Relaxed surfaces of GeCu2TeS2 (Cc)

Miller indices refer to the conventional cell with roughly a = 6.8 Å, b = 11.7 Å, c = 6.8 Å, beta = 109.5°. A slab's termination, or an adsorbate's site, needn't be the most stable one. Unless it was free, the lattice is the bulk crystal's, which may come from another functional.

A (001) slab (8 Cu, 4 Ge, 8 S and 4 Te atoms), relaxed in r2SCAN with the first 12 atoms held:
24
Lattice="6.7649 0 0 -3.3824 5.8259 0 0 0 24.719" pbc="T T F"
S 0.078 0.972 10.311
S 3.456 3.014 10.318
Te -0.071 4.792 10.325
Cu 2.262 1.2 10.964
Ge 2.374 4.833 11.071
Cu -1.193 2.674 11.227
Te 2.212 1.034 13.505
S -1.026 2.812 13.499
S 2.361 4.854 13.492
Cu -2.22 4.626 14.145
Ge 4.657 0.993 14.252
Cu 1.09 3.152 14.408
Te 4.45 0.985 6.958
S 1.131 2.793 7.306
S -2.292 4.846 7.256
Cu -0.085 4.654 7.741
Ge 0.088 0.914 7.865
Cu 3.309 3.039 8.001
S 4.697 0.998 16.544
S 1.239 3.129 16.662
Cu 3.404 2.783 16.781
Te -2.064 4.91 16.812
Cu 0.116 1.256 16.857
Ge 0.405 4.937 17.869

A (010) slab (8 Cu, 4 Ge, 8 S and 4 Te atoms), relaxed in r2SCAN:
24
Lattice="6.7649 0 0 -2.1985 6.3617 0 0 0 23.9682" pbc="T T F"
Te 0.002 2.396 6.914
S 2.404 5.509 7.142
Cu 6.484 0.076 7.851
Ge 2.048 3.495 7.905
Cu 3.305 0.016 8.819
S 3.573 2.281 8.925
Cu -1.082 3.192 9.153
S -0.975 5.499 9.228
Cu 2.309 3.112 10.609
S 0.155 2.3 10.953
Te 2.237 5.624 11.054
Ge -2.04 6.253 11.055
Te 3.336 2.443 12.914
Ge -0.941 3.072 12.913
S -0.944 5.481 13.015
Cu 1.21 6.293 13.36
S 0.125 2.318 14.741
Cu 0.017 0.011 14.815
S 2.474 5.462 15.043
Cu 2.206 3.196 15.149
Ge 3.147 0.314 16.064
Cu 5.385 3.257 16.117
S 3.503 2.328 16.826
Te -1.097 5.577 17.054

A (100) slab (16 Cu, 8 Ge, 16 S and 8 Te atoms), relaxed in r2SCAN with the first 24 atoms held:
48
Lattice="6.7309 0 0 0 11.6519 0 0 0 24.7703" pbc="T T F"
Cu 5.505 1.2 10.327
Cu 2.412 3.152 10.344
Cu 5.778 8.499 10.344
Cu 2.14 10.452 10.327
Ge 5.57 4.833 10.468
Ge 2.205 6.819 10.468
Te 1.193 1.034 11.11
Te 4.558 10.617 11.11
S 4.505 3.014 11.244
S 1.131 4.854 11.247
S 4.497 6.798 11.247
S 1.14 8.638 11.244
Cu 4.673 2.674 13.541
Cu 1.035 4.626 13.524
Cu 4.401 7.026 13.524
Cu 1.308 8.978 13.541
Ge 1.1 0.993 13.665
Ge 4.465 10.659 13.665
Te 3.453 4.792 14.307
Te 0.088 6.86 14.307
S 3.392 0.972 14.443
S 0.035 2.812 14.441
S 3.4 8.84 14.441
S 0.026 10.68 14.443
Ge 3.263 0.915 6.865
Ge 6.628 10.737 6.865
Cu 3.193 4.58 7.881
Te 5.67 4.754 7.864
Te 2.305 6.898 7.864
Cu 6.558 7.072 7.881
Cu 0.052 2.486 7.95
Cu 3.418 9.166 7.95
S 5.396 0.802 8.072
S 2.233 2.669 8.066
S 5.598 8.983 8.066
S 2.031 10.849 8.072
Cu 3.414 1.189 16.781
Cu 0.057 3.02 16.835
Cu 3.423 8.632 16.835
Cu 0.049 10.463 16.781
Ge 3.289 4.858 16.868
Ge 6.654 6.794 16.868
S 2.274 3.023 17.582
S 5.564 4.871 17.611
S 2.199 6.781 17.611
S 5.639 8.628 17.582
Te 5.72 0.881 17.844
Te 2.354 10.771 17.844

A (13-1) slab (16 Cu, 8 Ge, 16 S and 8 Te atoms), relaxed in r2SCAN with the first 24 atoms held:
48
Lattice="7.8309 0 0 1.9138 10.0944 0 0 0 24.8927" pbc="T T F"
S 1.992 2.717 10.341
Te 3.856 6.202 10.302
S 7.848 6.133 10.427
S 1.96 9.499 10.429
Te 5.799 9.64 10.405
S 5.908 2.834 10.505
Cu 7.88 1.666 10.914
Cu 1.821 4.864 11.045
Ge 5.888 4.96 11.231
Cu 3.965 1.943 11.305
Ge 7.832 8.35 11.266
Cu 3.764 8.493 11.419
Te 7.801 1.714 13.474
S 7.851 8.324 13.513
S 3.961 1.645 13.599
S 5.905 5.011 13.601
Te 1.913 5.152 13.577
S 3.935 8.44 13.677
Cu 5.908 7.273 14.086
Cu 5.765 0.376 14.217
Ge 2.002 0.472 14.403
Ge 3.945 3.862 14.438
Cu 1.992 7.549 14.477
Cu 7.709 4.005 14.591
Te 5.872 0.566 7.007
Te 7.766 3.962 7.062
S 3.835 3.734 7.279
S 1.968 0.44 7.42
S 5.778 7.138 7.406
S 1.953 7.266 7.411
Cu 3.913 6.008 7.744
Cu 5.836 9.261 7.864
Cu 7.773 6.382 8.031
Ge 1.965 9.404 8.035
Ge 1.989 2.762 8.07
Cu 5.738 2.848 8.19
S 2.043 0.586 16.696
S 3.997 3.871 16.692
Te 5.956 7.149 16.736
S 1.94 7.381 16.728
Te 6.059 0.607 16.847
Cu 2.005 2.819 16.85
Cu 6.075 3.113 16.923
S 8.031 4.087 16.86
Cu 3.696 6.073 16.88
Cu 5.804 9.572 17.038
Ge 8.079 6.142 18.048
Ge 2.195 9.416 17.982
